Relaxed surfaces of Nb6Fe7 (R-3m)

Miller indices refer to the conventional cell with roughly a = 4.9 Å, c = 26.3 Å. A slab's termination, or an adsorbate's site, needn't be the most stable one. Unless it was free, the lattice is the bulk crystal's, which may come from another functional.

A (11-20) slab with CO2H added as an adsorbate (1 C, 56 Fe, 1 H, 48 Nb and 2 O atoms, net moment 1.2 μB), relaxed in r2SCAN with the first 56 atoms held:
108
Lattice="8.5289 0 0 -2.843 17.9294 0 0 0 24.6191" pbc="T T F"
Fe 3.605 1.996 6.207
Fe -0.762 6.968 6.207
Fe 6.448 10.961 6.207
Fe 2.081 15.933 6.207
Fe 0 0 7.336
Fe 2.843 8.965 7.336
Fe 1.434 2.034 7.38
Nb 5.73 3.24 7.425
Nb 2.835 4.399 7.429
Nb 0.008 4.566 7.429
Nb 5.642 5.724 7.425
Fe 1.409 6.93 7.38
Fe 4.277 10.999 7.38
Nb 0.044 12.205 7.425
Nb 5.678 13.363 7.429
Nb 2.851 13.531 7.429
Nb -0.044 14.689 7.425
Fe 4.252 15.895 7.38
Nb 5.645 0.393 7.511
Nb 5.727 8.572 7.511
Nb -0.041 9.358 7.511
Nb 0.041 17.536 7.511
Fe 7.827 2.005 8.521
Fe 3.545 6.959 8.521
Fe 2.141 10.97 8.521
Fe -2.141 15.924 8.521
Fe 3.547 2.037 8.599
Fe -0.704 6.927 8.599
Fe 6.39 11.002 8.599
Fe 2.139 15.892 8.599
Nb 1.422 0.427 9.834
Fe 5.693 2.013 9.828
Nb 1.41 3.216 9.845
Nb 7.125 4.433 9.818
Nb 4.246 4.531 9.818
Nb 1.433 5.749 9.845
Fe 5.679 6.952 9.828
Nb 1.421 8.538 9.834
Nb 4.265 9.392 9.834
Fe 0.007 10.977 9.828
Nb 4.253 12.18 9.845
Nb 1.44 13.398 9.818
Nb -1.44 13.496 9.818
Nb 4.276 14.714 9.845
Fe -0.007 15.917 9.828
Nb 4.264 17.503 9.834
Fe 4.264 0 9.875
Fe -1.421 8.965 9.875
Fe 7.81 2.015 11.039
Fe 3.561 6.95 11.039
Fe 2.125 10.979 11.039
Fe -2.125 15.915 11.039
Fe 3.546 2.015 11.08
Fe -0.703 6.95 11.08
Fe 6.389 10.979 11.08
Fe 2.14 15.915 11.08
Fe 2.845 8.973 12.238
Fe 5.683 17.921 12.238
Nb 5.677 0.431 12.277
Fe 1.425 2.001 12.289
Nb 5.67 3.224 12.285
Nb -0.018 4.529 12.313
Nb 5.696 5.745 12.292
Fe 1.404 6.954 12.304
Nb 5.699 8.527 12.278
Nb -0.001 9.398 12.269
Fe 4.281 10.984 12.286
Nb -0.01 12.184 12.272
Nb 5.706 13.403 12.299
Nb 2.826 13.498 12.298
Nb 0.011 14.713 12.272
Fe 4.256 15.918 12.289
Nb -0.001 17.498 12.28
Nb 2.852 4.437 12.351
Fe 7.802 2.014 13.509
Fe 3.557 6.95 13.505
Fe 2.135 11.016 13.519
Fe -2.125 15.883 13.519
Fe 3.551 1.995 13.587
Fe -0.721 6.966 13.601
Fe 6.42 10.976 13.601
Fe 2.121 15.923 13.59
Nb 1.384 0.346 14.598
Nb 1.463 8.61 14.587
Nb 4.276 9.419 14.58
Nb 4.298 17.537 14.606
Fe 5.686 2.031 14.736
Nb 1.445 3.193 14.719
Nb 7.124 4.381 14.69
Nb 1.349 5.807 14.746
Fe 5.658 6.946 14.746
Fe 0.016 11.017 14.746
Nb 4.311 12.235 14.697
Nb 1.421 13.371 14.69
Nb -1.414 13.52 14.695
Nb 4.22 14.703 14.699
Fe -0.009 15.883 14.74
Nb 4.281 4.585 14.751
Fe -1.412 8.961 14.786
Fe 1.426 17.923 14.781
Fe 7.873 1.974 15.891
Fe 3.395 7.128 15.867
Fe 2.199 10.915 15.907
Fe -2.174 15.916 15.917
O 2.571 4.317 16.191
C 2.852 5.513 16.765
O 2.828 5.445 18.109
H 2.615 4.537 18.379

A (11-20) slab with CO2H added as an adsorbate (1 C, 56 Fe, 1 H, 48 Nb and 2 O atoms, net moment 0.8 μB), relaxed in r2SCAN with the first 56 atoms held:
108
Lattice="8.5289 0 0 -2.843 17.9294 0 0 0 24.6191" pbc="T T F"
Fe 3.605 1.996 6.207
Fe -0.762 6.968 6.207
Fe 6.448 10.961 6.207
Fe 2.081 15.933 6.207
Fe 0 0 7.336
Fe 2.843 8.965 7.336
Fe 1.434 2.034 7.38
Nb 5.73 3.24 7.425
Nb 2.835 4.399 7.429
Nb 0.008 4.566 7.429
Nb 5.642 5.724 7.425
Fe 1.409 6.93 7.38
Fe 4.277 10.999 7.38
Nb 0.044 12.205 7.425
Nb 5.678 13.363 7.429
Nb 2.851 13.531 7.429
Nb -0.044 14.689 7.425
Fe 4.252 15.895 7.38
Nb 5.645 0.393 7.511
Nb 5.727 8.572 7.511
Nb -0.041 9.358 7.511
Nb 0.041 17.536 7.511
Fe 7.827 2.005 8.521
Fe 3.545 6.959 8.521
Fe 2.141 10.97 8.521
Fe -2.141 15.924 8.521
Fe 3.547 2.037 8.599
Fe -0.704 6.927 8.599
Fe 6.39 11.002 8.599
Fe 2.139 15.892 8.599
Nb 1.422 0.427 9.834
Fe 5.693 2.013 9.828
Nb 1.41 3.216 9.845
Nb 7.125 4.433 9.818
Nb 4.246 4.531 9.818
Nb 1.433 5.749 9.845
Fe 5.679 6.952 9.828
Nb 1.421 8.538 9.834
Nb 4.265 9.392 9.834
Fe 0.007 10.977 9.828
Nb 4.253 12.18 9.845
Nb 1.44 13.398 9.818
Nb -1.44 13.496 9.818
Nb 4.276 14.714 9.845
Fe -0.007 15.917 9.828
Nb 4.264 17.503 9.834
Fe 4.264 0 9.875
Fe -1.421 8.965 9.875
Fe 7.81 2.015 11.039
Fe 3.561 6.95 11.039
Fe 2.125 10.979 11.039
Fe -2.125 15.915 11.039
Fe 3.546 2.015 11.08
Fe -0.703 6.95 11.08
Fe 6.389 10.979 11.08
Fe 2.14 15.915 11.08
Fe 0.002 0.002 12.243
Fe 2.845 8.964 12.238
Nb 5.691 0.435 12.274
Fe 1.432 2.01 12.29
Nb 5.677 3.229 12.317
Nb 2.841 4.434 12.275
Nb -0.019 4.532 12.3
Nb 5.692 5.741 12.32
Fe 1.408 6.957 12.285
Nb 5.695 8.512 12.288
Nb 0.001 9.395 12.274
Fe 4.277 10.975 12.286
Nb -0.012 12.182 12.271
Nb 5.705 13.402 12.299
Nb 2.827 13.494 12.299
Nb 0.01 14.713 12.273
Fe 4.258 15.917 12.287
Nb 0.004 17.5 12.279
Fe 7.825 2.045 13.526
Fe 3.541 6.929 13.525
Fe 2.131 10.998 13.518
Fe -2.123 15.895 13.517
Fe 3.566 2.015 13.601
Fe -0.712 6.951 13.599
Fe 6.411 10.974 13.598
Fe 2.125 15.916 13.589
Nb 1.392 0.392 14.603
Nb 1.464 8.553 14.611
Nb 4.238 9.379 14.577
Nb 4.296 17.504 14.592
Fe 5.723 1.982 14.729
Nb 1.467 3.266 14.69
Nb 1.378 5.708 14.68
Fe 5.686 6.981 14.749
Fe 0.019 11.003 14.734
Nb 4.307 12.222 14.695
Nb 1.419 13.356 14.688
Nb -1.414 13.533 14.69
Nb 4.227 14.688 14.701
Fe -0.004 15.891 14.74
Nb 7.126 4.416 14.828
Nb 4.206 4.557 14.753
Fe -1.404 8.973 14.776
Fe 1.423 17.924 14.772
Fe 7.898 1.915 15.898
Fe 3.528 7.059 15.92
Fe 2.182 10.913 15.909
Fe -2.161 15.951 15.912
C 5.418 5.973 16.345
O 5.645 4.651 16.44
O 4.977 6.514 17.56
H 4.808 5.777 18.174

A (11-20) slab with CO2H added as an adsorbate (1 C, 56 Fe, 1 H, 48 Nb and 2 O atoms, net moment 0.5 μB), relaxed in r2SCAN with the first 56 atoms held:
108
Lattice="8.5289 0 0 -2.843 17.9294 0 0 0 24.6191" pbc="T T F"
Fe 3.605 1.996 6.207
Fe -0.762 6.968 6.207
Fe 6.448 10.961 6.207
Fe 2.081 15.933 6.207
Fe 0 0 7.336
Fe 2.843 8.965 7.336
Fe 1.434 2.034 7.38
Nb 5.73 3.24 7.425
Nb 2.835 4.399 7.429
Nb 0.008 4.566 7.429
Nb 5.642 5.724 7.425
Fe 1.409 6.93 7.38
Fe 4.277 10.999 7.38
Nb 0.044 12.205 7.425
Nb 5.678 13.363 7.429
Nb 2.851 13.531 7.429
Nb -0.044 14.689 7.425
Fe 4.252 15.895 7.38
Nb 5.645 0.393 7.511
Nb 5.727 8.572 7.511
Nb -0.041 9.358 7.511
Nb 0.041 17.536 7.511
Fe 7.827 2.005 8.521
Fe 3.545 6.959 8.521
Fe 2.141 10.97 8.521
Fe -2.141 15.924 8.521
Fe 3.547 2.037 8.599
Fe -0.704 6.927 8.599
Fe 6.39 11.002 8.599
Fe 2.139 15.892 8.599
Nb 1.422 0.427 9.834
Fe 5.693 2.013 9.828
Nb 1.41 3.216 9.845
Nb 7.125 4.433 9.818
Nb 4.246 4.531 9.818
Nb 1.433 5.749 9.845
Fe 5.679 6.952 9.828
Nb 1.421 8.538 9.834
Nb 4.265 9.392 9.834
Fe 0.007 10.977 9.828
Nb 4.253 12.18 9.845
Nb 1.44 13.398 9.818
Nb -1.44 13.496 9.818
Nb 4.276 14.714 9.845
Fe -0.007 15.917 9.828
Nb 4.264 17.503 9.834
Fe 4.264 0 9.875
Fe -1.421 8.965 9.875
Fe 7.81 2.015 11.039
Fe 3.561 6.95 11.039
Fe 2.125 10.979 11.039
Fe -2.125 15.915 11.039
Fe 3.546 2.015 11.08
Fe -0.703 6.95 11.08
Fe 6.389 10.979 11.08
Fe 2.14 15.915 11.08
Fe -0.001 0.003 12.246
Nb 5.686 0.435 12.282
Fe 1.432 2.009 12.286
Nb 5.673 3.219 12.301
Nb 2.839 4.429 12.28
Nb -0.022 4.53 12.291
Nb 5.687 5.735 12.305
Fe 1.406 6.952 12.285
Nb 5.706 8.511 12.272
Fe 2.847 8.962 12.257
Nb -0.001 9.4 12.271
Fe 4.281 10.98 12.29
Nb -0.005 12.185 12.275
Nb 5.706 13.403 12.303
Nb 2.823 13.499 12.302
Nb 0.009 14.717 12.272
Fe 4.258 15.922 12.287
Nb 0.005 17.508 12.283
Fe 7.806 2.047 13.52
Fe 3.538 6.91 13.531
Fe 2.149 10.991 13.537
Fe -2.119 15.896 13.519
Fe 3.565 2.027 13.61
Fe -0.711 6.946 13.598
Fe 6.416 10.989 13.606
Fe 2.119 15.925 13.59
Nb 1.386 0.372 14.609
Nb 1.433 8.528 14.617
Nb 4.284 9.369 14.582
Nb 4.291 17.535 14.609
Fe 5.706 2.038 14.744
Nb 1.432 3.211 14.663
Nb 1.353 5.696 14.66
Fe 5.695 6.997 14.72
Fe 0.041 11.002 14.742
Nb 4.309 12.257 14.695
Nb 1.426 13.356 14.675
Nb -1.402 13.525 14.696
Nb 4.227 14.727 14.704
Fe 0.002 15.891 14.744
Fe 4.266 0.01 14.78
Nb 4.225 4.512 14.792
Fe -1.399 8.976 14.775
Nb 7.076 4.426 14.86
Fe 7.858 1.953 15.904
Fe 3.471 7.135 15.913
Fe 2.296 10.723 15.912
Fe -2.158 15.929 15.918
C 5.585 5.826 16.231
O 4.408 5.427 16.746
O 6.692 5.348 16.973
H 6.363 4.719 17.64

A (11-20) slab with CO2H added as an adsorbate (1 C, 56 Fe, 1 H, 48 Nb and 2 O atoms, net moment 0.9 μB), relaxed in r2SCAN with the first 56 atoms held:
108
Lattice="8.5289 0 0 -2.843 17.9294 0 0 0 24.6191" pbc="T T F"
Fe 3.605 1.996 6.207
Fe -0.762 6.968 6.207
Fe 6.448 10.961 6.207
Fe 2.081 15.933 6.207
Fe 0 0 7.336
Fe 2.843 8.965 7.336
Fe 1.434 2.034 7.38
Nb 5.73 3.24 7.425
Nb 2.835 4.399 7.429
Nb 0.008 4.566 7.429
Nb 5.642 5.724 7.425
Fe 1.409 6.93 7.38
Fe 4.277 10.999 7.38
Nb 0.044 12.205 7.425
Nb 5.678 13.363 7.429
Nb 2.851 13.531 7.429
Nb -0.044 14.689 7.425
Fe 4.252 15.895 7.38
Nb 5.645 0.393 7.511
Nb 5.727 8.572 7.511
Nb -0.041 9.358 7.511
Nb 0.041 17.536 7.511
Fe 7.827 2.005 8.521
Fe 3.545 6.959 8.521
Fe 2.141 10.97 8.521
Fe -2.141 15.924 8.521
Fe 3.547 2.037 8.599
Fe -0.704 6.927 8.599
Fe 6.39 11.002 8.599
Fe 2.139 15.892 8.599
Nb 1.422 0.427 9.834
Fe 5.693 2.013 9.828
Nb 1.41 3.216 9.845
Nb 7.125 4.433 9.818
Nb 4.246 4.531 9.818
Nb 1.433 5.749 9.845
Fe 5.679 6.952 9.828
Nb 1.421 8.538 9.834
Nb 4.265 9.392 9.834
Fe 0.007 10.977 9.828
Nb 4.253 12.18 9.845
Nb 1.44 13.398 9.818
Nb -1.44 13.496 9.818
Nb 4.276 14.714 9.845
Fe -0.007 15.917 9.828
Nb 4.264 17.503 9.834
Fe 4.264 0 9.875
Fe -1.421 8.965 9.875
Fe 7.81 2.015 11.039
Fe 3.561 6.95 11.039
Fe 2.125 10.979 11.039
Fe -2.125 15.915 11.039
Fe 3.546 2.015 11.08
Fe -0.703 6.95 11.08
Fe 6.389 10.979 11.08
Fe 2.14 15.915 11.08
Fe 0.002 -0.001 12.238
Fe 2.849 8.97 12.238
Nb 5.681 0.426 12.274
Fe 1.425 2.018 12.299
Nb 5.672 3.225 12.282
Nb -0.012 4.522 12.311
Nb 5.695 5.748 12.295
Fe 1.407 6.962 12.286
Nb 5.687 8.526 12.288
Nb -0.002 9.403 12.264
Fe 4.277 10.98 12.29
Nb -0.011 12.187 12.273
Nb 5.707 13.403 12.3
Nb 2.828 13.498 12.3
Nb 0.011 14.715 12.273
Fe 4.259 15.918 12.287
Nb -0.003 17.499 12.275
Nb 2.844 4.438 12.359
Fe 7.811 2.026 13.516
Fe 3.54 6.925 13.521
Fe 2.13 11.022 13.518
Fe -2.124 15.898 13.52
Fe 3.556 1.985 13.562
Fe -0.732 6.976 13.583
Fe 6.414 10.976 13.595
Fe 2.124 15.924 13.588
Nb 1.402 0.41 14.589
Nb 1.455 8.665 14.565
Nb 4.253 9.377 14.603
Nb 4.309 17.54 14.596
Fe 5.692 2.013 14.711
Nb 7.13 4.377 14.697
Nb 1.227 5.828 14.745
Fe 0.007 11.035 14.748
Nb 4.321 12.219 14.696
Nb 1.416 13.387 14.692
Nb -1.414 13.539 14.695
Nb 4.221 14.698 14.696
Fe -0.014 15.901 14.735
Nb 1.513 3.256 14.813
Nb 4.297 4.547 14.793
Fe 5.675 6.934 14.754
Fe -1.413 8.973 14.781
Fe 1.43 17.922 14.78
Fe 7.873 2.006 15.888
Fe 3.501 7.033 15.88
Fe 2.195 10.986 15.909
Fe -2.178 15.953 15.911
O 2.925 3.889 16.302
O 2.006 5.977 16.718
C 3.086 5.138 16.855
H 3.48 5.088 17.871

A (11-20) slab (56 Fe and 48 Nb atoms), relaxed in r2SCAN with the first 56 atoms held:
104
Lattice="8.5289 0 0 -2.843 17.9294 0 0 0 24.6191" pbc="T T F"
Fe 3.605 1.996 6.207
Fe -0.762 6.968 6.207
Fe 6.448 10.961 6.207
Fe 2.081 15.933 6.207
Fe 0 0 7.336
Fe 2.843 8.965 7.336
Fe 1.434 2.034 7.38
Nb 5.73 3.24 7.425
Nb 2.835 4.399 7.429
Nb 0.008 4.566 7.429
Nb 5.642 5.724 7.425
Fe 1.409 6.93 7.38
Fe 4.277 10.999 7.38
Nb 0.044 12.205 7.425
Nb 5.678 13.363 7.429
Nb 2.851 13.531 7.429
Nb -0.044 14.689 7.425
Fe 4.252 15.895 7.38
Nb 5.645 0.393 7.511
Nb 5.727 8.572 7.511
Nb -0.041 9.358 7.511
Nb 0.041 17.536 7.511
Fe 7.827 2.005 8.521
Fe 3.545 6.959 8.521
Fe 2.141 10.97 8.521
Fe -2.141 15.924 8.521
Fe 3.547 2.037 8.599
Fe -0.704 6.927 8.599
Fe 6.39 11.002 8.599
Fe 2.139 15.892 8.599
Nb 1.422 0.427 9.834
Fe 5.693 2.013 9.828
Nb 1.41 3.216 9.845
Nb 7.125 4.433 9.818
Nb 4.246 4.531 9.818
Nb 1.433 5.749 9.845
Fe 5.679 6.952 9.828
Nb 1.421 8.538 9.834
Nb 4.265 9.392 9.834
Fe 0.007 10.977 9.828
Nb 4.253 12.18 9.845
Nb 1.44 13.398 9.818
Nb -1.44 13.496 9.818
Nb 4.276 14.714 9.845
Fe -0.007 15.917 9.828
Nb 4.264 17.503 9.834
Fe 4.264 0 9.875
Fe -1.421 8.965 9.875
Fe 7.81 2.015 11.039
Fe 3.561 6.95 11.039
Fe 2.125 10.979 11.039
Fe -2.125 15.915 11.039
Fe 3.546 2.015 11.08
Fe -0.703 6.95 11.08
Fe 6.389 10.979 11.08
Fe 2.14 15.915 11.08
Fe 0 0 12.244
Fe 2.844 8.965 12.245
Nb 5.686 0.427 12.284
Fe 1.429 2.012 12.292
Nb 5.676 3.216 12.275
Nb 2.86 4.434 12.302
Nb -0.018 4.531 12.301
Nb 5.696 5.748 12.275
Fe 1.414 6.953 12.292
Nb 5.686 8.537 12.284
Nb 0 9.394 12.283
Fe 4.272 10.978 12.291
Nb -0.01 12.181 12.274
Nb 5.704 13.399 12.301
Nb 2.825 13.496 12.301
Nb 0.01 14.713 12.275
Fe 4.257 15.917 12.291
Nb -0.001 17.501 12.284
Fe 7.812 2.036 13.521
Fe 3.56 6.929 13.522
Fe 2.126 11.002 13.52
Fe -2.127 15.893 13.521
Fe 3.562 2.005 13.599
Fe -0.719 6.96 13.597
Fe 6.407 10.972 13.597
Fe 2.123 15.923 13.598
Nb 1.384 0.394 14.606
Nb 1.459 8.574 14.606
Nb 4.229 9.361 14.606
Nb 4.302 17.535 14.606
Fe 5.698 2.036 14.74
Nb 1.465 3.241 14.698
Nb 7.102 4.399 14.692
Nb 4.269 4.566 14.689
Nb 1.373 5.728 14.698
Fe 5.675 6.929 14.741
Fe 0.013 11.002 14.74
Nb 4.311 12.205 14.696
Nb 1.414 13.363 14.691
Nb -1.414 13.532 14.692
Nb 4.219 14.687 14.695
Fe -0.013 15.894 14.74
Fe 4.264 -0.001 14.783
Fe -1.421 8.966 14.782
Fe 7.866 1.991 15.913
Fe 3.507 6.982 15.911
Fe 2.182 10.953 15.912
Fe -2.184 15.941 15.911
